Relaxed point defects in Y2Os3Si4Co (P4mm)

Each is one defect in a periodic cell, named by the atoms that it adds and removes. Nearby atoms may have rearranged, and its site needn't be the most stable one. Unless it was free, the lattice is the bulk crystal's, which may come from another functional.

One Y vacancy (Co8Os24Si32Y15), relaxed in r2SCAN:
79
Lattice="-8.1986 -8.1986 0 0 8.1986 9.599 -16.3973 16.3973 19.198" pbc="T T T"
Co -8.199 -3.907 3.657
Co -4.291 0 3.657
Si -8.199 -1.841 4.659
Si -6.358 0 4.659
Si -3.75 1.98 4.86
Si -1.98 3.75 4.86
Os -10.427 -2.229 5.669
Os -5.97 2.229 5.669
Y -8.199 0 7.107
Y -4.099 4.099 7.187
Si -10.264 2.065 8.197
Si -6.133 2.065 8.197
Si -2.065 6.133 8.197
Si -6.11 6.11 8.35
Os -14.336 0 9.477
Os -10.303 0 9.511
Os -8.199 2.104 9.511
Os -8.199 6.138 9.477
Os -12.274 2.066 9.603
Os -10.265 4.075 9.603
Os -6.133 4.075 9.603
Os -4.075 6.133 9.603
Si -8.199 8.199 10.717
Si -8.199 4.18 10.871
Si -4.18 8.199 10.871
Si -12.298 4.099 10.968
Y -14.358 2.04 11.945
Y -10.229 2.031 11.915
Y -10.238 6.159 11.945
Y -6.159 6.159 11.945
Co -8.199 8.199 13.024
Co -16.397 3.907 13.256
Co -12.106 8.199 13.256
Co -12.298 4.099 13.56
Si -16.397 5.894 14.111
Si -14.093 8.199 14.111
Si -10.04 8.199 14.258
Si -8.199 10.04 14.258
Si -18.377 4.449 14.459
Si -14.418 4.449 14.459
Si -12.647 6.219 14.459
Si -12.647 10.178 14.459
Os -10.427 10.427 15.268
Os -18.012 6.584 15.649
Os -14.783 6.584 15.649
Os -14.783 9.813 15.649
Y -12.211 8.199 16.705
Y -8.199 12.211 16.705
Y -12.298 12.298 16.786
Si -14.332 14.332 17.796
Si -18.486 10.288 17.949
Si -14.308 10.288 17.949
Si -10.288 14.308 17.949
Os -22.492 8.199 19.11
Os -18.458 8.199 19.076
Os -16.397 10.26 19.076
Os -16.397 14.293 19.11
Os -20.521 10.265 19.203
Os -18.463 12.322 19.203
Os -14.331 12.322 19.203
Os -12.322 14.331 19.203
Si -16.397 16.397 20.202
Si -16.397 12.217 20.47
Si -12.217 16.397 20.47
Si -20.497 12.298 20.567
Y -22.565 10.229 21.514
Y -18.437 10.238 21.544
Y -18.428 14.366 21.514
Y -14.366 14.366 21.514
Co -20.497 12.298 23.159
Co -16.397 16.397 23.606
Si -18.702 16.397 23.71
Si -16.397 18.702 23.71
Si -20.147 14.418 24.058
Si -14.418 20.147 24.058
Os -22.367 14.168 24.867
Os -18.012 18.012 25.248
Y -20.583 16.397 26.304
Y -16.397 20.583 26.304
